Relaxed crystal structures

Mn4B3C (Pm), relaxed in PBE:
{"group": "Pm", "cell": {"a": 5.522, "b": 2.911, "c": 4.069, "beta": 89.84}, "sites": [["Mn", "1a", 0.174, 0, 0.123], ["Mn", "1b", 0.3216, 0.5, 0.6241], ["Mn", "1b", 0.8177, 0.5, 0.8822], ["Mn", "1a", 0.6708, 0, 0.3866], ["B", "1a", 0.0313, 0, 0.6183], ["B", "1b", 0.4628, 0.5, 0.1151], ["B", "1b", 0.9623, 0.5, 0.3862], ["C", "1a", 0.5288, 0, 0.8976]]}

Mn6ZnGaC2 (Fm-3m), relaxed in PBE:
{"group": "Fm-3m", "cell": {"a": 7.671}, "sites": [["Mn", "24d", 0, 0.25, 0.25], ["Zn", "4a", 0, 0, 0], ["Ga", "4b", 0.5, 0.5, 0.5], ["C", "8c", 0.25, 0.25, 0.25]]}

MgMn3C (Pm-3m), relaxed in PBE:
{"group": "Pm-3m", "cell": {"a": 3.924}, "sites": [["Mn", "3c", 0, 0.5, 0.5], ["Mg", "1a", 0, 0, 0], ["C", "1b", 0.5, 0.5, 0.5]]}

Mn2CoZnC (P4/mmm), relaxed in PBE:
{"group": "P4/mmm", "cell": {"a": 3.841, "c": 3.754}, "sites": [["Mn", "2e", 0, 0.5, 0.5], ["Co", "1c", 0.5, 0.5, 0], ["Zn", "1a", 0, 0, 0], ["C", "1d", 0.5, 0.5, 0.5]]}

Mn3CuC (Pm-3m), relaxed in PBE:
{"group": "Pm-3m", "cell": {"a": 3.866}, "sites": [["Mn", "3c", 0, 0.5, 0.5], ["Cu", "1a", 0, 0, 0], ["C", "1b", 0.5, 0.5, 0.5]]}

Mn12Zn3InC4 (Im-3m), relaxed in PBE:
{"group": "Im-3m", "cell": {"a": 7.772}, "sites": [["Mn", "24h", 0, 0.2531, 0.2531], ["In", "2a", 0, 0, 0], ["Zn", "6b", 0, 0.5, 0.5], ["C", "8c", 0.25, 0.25, 0.25]]}

VMn2B2C (Cmmm), relaxed in PBE:
{"group": "Cmmm", "cell": {"a": 2.936, "b": 11.83, "c": 2.952}, "sites": [["V", "2a", 0, 0, 0], ["C", "2c", 0.5, 0, 0.5], ["B", "4i", 0, 0.206, 0], ["Mn", "4j", 0, 0.3405, 0.5]]}

NbMn2B2C (Cmmm), relaxed in PBE:
{"group": "Cmmm", "cell": {"a": 3.051, "b": 11.983, "c": 3.082}, "sites": [["Nb", "2a", 0, 0, 0], ["C", "2c", 0.5, 0, 0.5], ["B", "4i", 0, 0.2083, 0], ["Mn", "4j", 0, 0.3377, 0.5]]}

MoMn2B2C (Cmmm), relaxed in PBE:
{"group": "Cmmm", "cell": {"a": 3.009, "b": 11.842, "c": 3.03}, "sites": [["Mo", "2a", 0, 0, 0], ["C", "2c", 0.5, 0, 0.5], ["B", "4i", 0, 0.2069, 0], ["Mn", "4j", 0, 0.3387, 0.5]]}

ZrMn2B2C (Cmmm), relaxed in PBE:
{"group": "Cmmm", "cell": {"a": 3.13, "b": 12.103, "c": 3.173}, "sites": [["Zr", "2a", 0, 0, 0], ["C", "2c", 0.5, 0, 0.5], ["B", "4i", 0, 0.212, 0], ["Mn", "4j", 0, 0.337, 0.5]]}

Mn2FeGaC (P4/mmm), relaxed in PBE:
{"group": "P4/mmm", "cell": {"a": 3.799, "c": 3.765}, "sites": [["Mn", "2e", 0, 0.5, 0.5], ["Fe", "1c", 0.5, 0.5, 0], ["Ga", "1a", 0, 0, 0], ["C", "1d", 0.5, 0.5, 0.5]]}

Mn4Al4C (I4/mmm), relaxed in PBE:
{"group": "I4/mmm", "cell": {"a": 5.526, "c": 7.182}, "sites": [["Mn", "8h", 0.2461, 0.2461, 0], ["Al", "4e", 0, 0, 0.2827], ["Al", "4d", 0, 0.5, 0.25], ["C", "2a", 0, 0, 0]]}
